Relaxed structures: TiMo2Ge6

In TiMo2Ge6, a fraction x of the Ge atoms was replaced by Si. Every composition used one cell of 9 atoms with 6 of these sites, and the atoms and the lattice relaxed.

TiMo2Ge6 (C222), relaxed in r2SCAN:
{"group": "C222", "cell": {"a": 4.895, "b": 8.428, "c": 6.661}, "sites": [["Ge", "4g", 0, 0.3396, 0], ["Ge", "8l", 0.2491, 0.4153, 0.3333], ["Mo", "4k", 0.25, 0.25, 0.6699], ["Ti", "2a", 0, 0, 0]]}

TiMo2Ge6 (C222), relaxed in PBEsol:
{"group": "C222", "cell": {"a": 4.86, "b": 8.374, "c": 6.645}, "sites": [["Ge", "4g", 0, 0.3383, 0], ["Ge", "8l", 0.2497, 0.4157, 0.3331], ["Mo", "4k", 0.25, 0.25, 0.6691], ["Ti", "2a", 0, 0, 0]]}

TiMo2Ge6 (C222), relaxed in HSE06:
{"group": "C222", "cell": {"a": 4.872, "b": 8.395, "c": 6.632}, "sites": [["Ge", "4g", 0, 0.3408, 0], ["Ge", "8l", 0.2488, 0.4146, 0.3332], ["Mo", "4k", 0.25, 0.25, 0.6708], ["Ti", "2a", 0, 0, 0]]}

TiMo2Si2Ge4 (C2), relaxed in PBEsol:
{"group": "C2", "cell": {"a": 4.787, "b": 8.249, "c": 6.595, "beta": 90.03}, "sites": [["Ge", "2a", 0, 0.3401, 0], ["Ge", "2a", 0, 0.6623, 0], ["Ge", "4c", 0.2496, 0.0816, 0.3355], ["Mo", "4c", 0.2499, 0.752, 0.3348], ["Si", "4c", 0.2469, 0.4158, 0.3328], ["Ti", "2a", 0, 0.9986, 0]]}

TiMo2Si2Ge4 (C2), relaxed in HSE06:
{"group": "C2", "cell": {"a": 4.799, "b": 8.269, "c": 6.575, "beta": 90.01}, "sites": [["Ge", "2a", 0, 0.34, 0], ["Ge", "2a", 0, 0.6577, 0], ["Ge", "4c", 0.2491, 0.4171, 0.3361], ["Mo", "4c", 0.2498, 0.7476, 0.3329], ["Si", "4c", 0.246, 0.5856, 0.6676], ["Ti", "2a", 0, 0.0015, 0]]}

TiMo2Si3Ge3 (C2), relaxed in PBEsol:
{"group": "C2", "cell": {"a": 4.759, "b": 8.197, "c": 6.551, "beta": 90.1}, "sites": [["Ge", "2a", 0, 0.3412, 0], ["Ge", "4c", 0.2477, 0.5831, 0.6687], ["Mo", "4c", 0.2467, 0.7504, 0.3314], ["Si", "2a", 0, 0.661, 0], ["Si", "4c", 0.2463, 0.416, 0.3338], ["Ti", "2a", 0, 0.9987, 0]]}

TiMo2Si3Ge3 (C2), relaxed in HSE06:
{"group": "C2", "cell": {"a": 4.768, "b": 8.216, "c": 6.533, "beta": 90.11}, "sites": [["Ge", "2a", 0, 0.3436, 0], ["Ge", "4c", 0.2464, 0.5842, 0.6685], ["Mo", "4c", 0.2469, 0.7505, 0.3298], ["Si", "2a", 0, 0.6584, 0], ["Si", "4c", 0.2456, 0.4147, 0.3336], ["Ti", "2a", 0, 0.9992, 0]]}

TiMo2Si5Ge (C2), relaxed in PBEsol:
{"group": "C2", "cell": {"a": 4.687, "b": 8.073, "c": 6.497, "beta": 90.09}, "sites": [["Ge", "2a", 0, 0.3402, 0], ["Mo", "4c", 0.2471, 0.7488, 0.3352], ["Si", "2a", 0, 0.6588, 0], ["Si", "4c", 0.2444, 0.5827, 0.6692], ["Si", "4c", 0.2476, 0.4191, 0.3366], ["Ti", "2a", 0, 0, 0]]}

TiMo2Si5Ge (C2), relaxed in HSE06:
{"group": "C2", "cell": {"a": 4.698, "b": 8.085, "c": 6.473, "beta": 90.13}, "sites": [["Ge", "2a", 0, 0.3422, 0], ["Mo", "4c", 0.2469, 0.7485, 0.3333], ["Si", "2a", 0, 0.6566, 0], ["Si", "4c", 0.243, 0.584, 0.6696], ["Si", "4c", 0.246, 0.4177, 0.3369], ["Ti", "2a", 0, 0.0007, 0]]}

TiMo2Si6 (C222), relaxed in r2SCAN:
{"group": "C222", "cell": {"a": 4.676, "b": 8.048, "c": 6.459}, "sites": [["Mo", "4k", 0.25, 0.25, 0.6683], ["Si", "4g", 0, 0.3433, 0], ["Si", "8l", 0.2429, 0.4172, 0.3317], ["Ti", "2a", 0, 0, 0]]}

TiMo2Si6 (C222), relaxed in HSE06:
{"group": "C222", "cell": {"a": 4.665, "b": 8.038, "c": 6.43}, "sites": [["Mo", "4k", 0.25, 0.25, 0.6695], ["Si", "4g", 0, 0.3445, 0], ["Si", "8l", 0.2428, 0.4161, 0.3317], ["Ti", "2a", 0, 0, 0]]}
